Relaxed crystal structures

OsZnSi (Fdd2), relaxed in r2SCAN:
{"group": "Fdd2", "cell": {"a": 4.597, "b": 8.568, "c": 7.97}, "sites": [["Os", "8a", 0, 0, 0], ["Zn", "8a", 0, 0, 0.34], ["Si", "8a", 0, 0, 0.672]]}

Os4ZnAl6Si (P2), relaxed in r2SCAN:
{"group": "P2", "cell": {"a": 4.652, "b": 7.998, "c": 4.973, "beta": 117.89}, "sites": [["Os", "1a", 0, 0, 0], ["Zn", "1a", 0, 0.3379, 0], ["Al", "1a", 0, 0.6706, 0], ["Os", "1c", 0.5, 0.5061, 0], ["Al", "1c", 0.5, 0.8347, 0], ["Al", "1c", 0.5, 0.1745, 0], ["Os", "1d", 0.5, 0.2565, 0.5], ["Al", "1d", 0.5, 0.5844, 0.5], ["Al", "1d", 0.5, 0.9237, 0.5], ["Os", "1b", 0, 0.7471, 0.5], ["Al", "1b", 0, 0.085, 0.5], ["Si", "1b", 0, 0.4219, 0.5]]}

Os4ZnGa6Si (P2), relaxed in r2SCAN:
{"group": "P2", "cell": {"a": 4.681, "b": 8.188, "c": 4.942, "beta": 118.5}, "sites": [["Os", "1a", 0, 0, 0], ["Zn", "1a", 0, 0.3374, 0], ["Ga", "1a", 0, 0.6665, 0], ["Os", "1c", 0.5, 0.502, 0], ["Ga", "1c", 0.5, 0.8365, 0], ["Ga", "1c", 0.5, 0.1743, 0], ["Os", "1d", 0.5, 0.258, 0.5], ["Ga", "1d", 0.5, 0.5828, 0.5], ["Ga", "1d", 0.5, 0.9191, 0.5], ["Os", "1b", 0, 0.7445, 0.5], ["Ga", "1b", 0, 0.0886, 0.5], ["Si", "1b", 0, 0.4204, 0.5]]}

Os4ZnAl6Ge (P2), relaxed in r2SCAN:
{"group": "P2", "cell": {"a": 4.676, "b": 8.056, "c": 4.985, "beta": 117.8}, "sites": [["Os", "1a", 0, 0, 0], ["Zn", "1a", 0, 0.3353, 0], ["Al", "1a", 0, 0.6722, 0], ["Os", "1c", 0.5, 0.5076, 0], ["Al", "1c", 0.5, 0.834, 0], ["Al", "1c", 0.5, 0.1718, 0], ["Os", "1d", 0.5, 0.2526, 0.5], ["Al", "1d", 0.5, 0.5869, 0.5], ["Al", "1d", 0.5, 0.9241, 0.5], ["Os", "1b", 0, 0.7513, 0.5], ["Al", "1b", 0, 0.0806, 0.5], ["Ge", "1b", 0, 0.4176, 0.5]]}

Os4ZnAl6Si (P1), relaxed in r2SCAN:
{"group": "P1", "cell": {"a": 4.631, "b": 4.98, "c": 7.527, "alpha": 102.91, "beta": 98.61, "gamma": 76.4}, "sites": [["Os", "1a", 0, 0, 0], ["Os", "1a", 0.4928, 0.524, 0.4993], ["Os", "1a", 0.8731, 0.8755, 0.3707], ["Os", "1a", 0.3729, 0.3951, 0.8762], ["Zn", "1a", 0.4896, 0.1801, 0.1688], ["Al", "1a", 0.0005, 0.6773, 0.6648], ["Al", "1a", 0.3745, 0.0583, 0.5395], ["Al", "1a", 0.8763, 0.5455, 0.0392], ["Al", "1a", 0.4946, 0.8553, 0.8381], ["Al", "1a", -0.0144, 0.3385, 0.3313], ["Si", "1a", 0.3712, 0.719, 0.2067], ["Al", "1a", 0.8668, 0.2213, 0.7092]]}

Os4ZnAl6Si (C2), relaxed in r2SCAN:
{"group": "C2", "cell": {"a": 8.775, "b": 8.01, "c": 4.654, "beta": 89.83}, "sites": [["Os", "2a", 0, 0.992, 0], ["Os", "2b", 0, 0.5127, 0.5], ["Os", "4c", 0.2559, 0.2517, 0.2609], ["Zn", "2a", 0, 0.3317, 0], ["Al", "2a", 0, 0.6623, 0], ["Si", "2b", 0, 0.8333, 0.5], ["Al", "2b", 0, 0.1784, 0.5], ["Al", "4c", 0.2518, 0.5824, 0.2485], ["Al", "4c", 0.2533, 0.92, 0.2473]]}

Os4ZnAl6Si (P21), relaxed in r2SCAN:
{"group": "P2_1", "cell": {"a": 4.969, "b": 8.008, "c": 8.245, "beta": 94.2}, "sites": [["Os", "2a", 0.1343, 0.5, 0.1345], ["Os", "2a", 0.3857, 0.0082, 0.3842], ["Os", "2a", 0.6152, 0.2523, 0.1333], ["Os", "2a", 0.8649, 0.7546, 0.383], ["Zn", "2a", 0.1256, 0.8382, 0.1252], ["Al", "2a", 0.1148, 0.1712, 0.1212], ["Si", "2a", 0.3746, 0.3374, 0.375], ["Al", "2a", 0.3647, 0.6766, 0.3722], ["Al", "2a", 0.6289, 0.5846, 0.1257], ["Al", "2a", 0.6253, 0.9221, 0.1249], ["Al", "2a", 0.8801, 0.0832, 0.3752], ["Al", "2a", 0.8743, 0.4201, 0.3756]]}

Os4ZnAl6Si (P4mm), relaxed in r2SCAN:
{"group": "P4mm", "cell": {"a": 4.45, "c": 8.249}, "sites": [["Os", "2c", 0.5, 0, 0.992], ["Os", "1a", 0, 0, 0.5115], ["Os", "1b", 0.5, 0.5, 0.5055], ["Zn", "1a", 0, 0, 0.1745], ["Al", "1b", 0.5, 0.5, 0.1634], ["Al", "1a", 0, 0, 0.8422], ["Si", "1b", 0.5, 0.5, 0.8449], ["Al", "2c", 0.5, 0, 0.3409], ["Al", "2c", 0.5, 0, 0.6671]]}
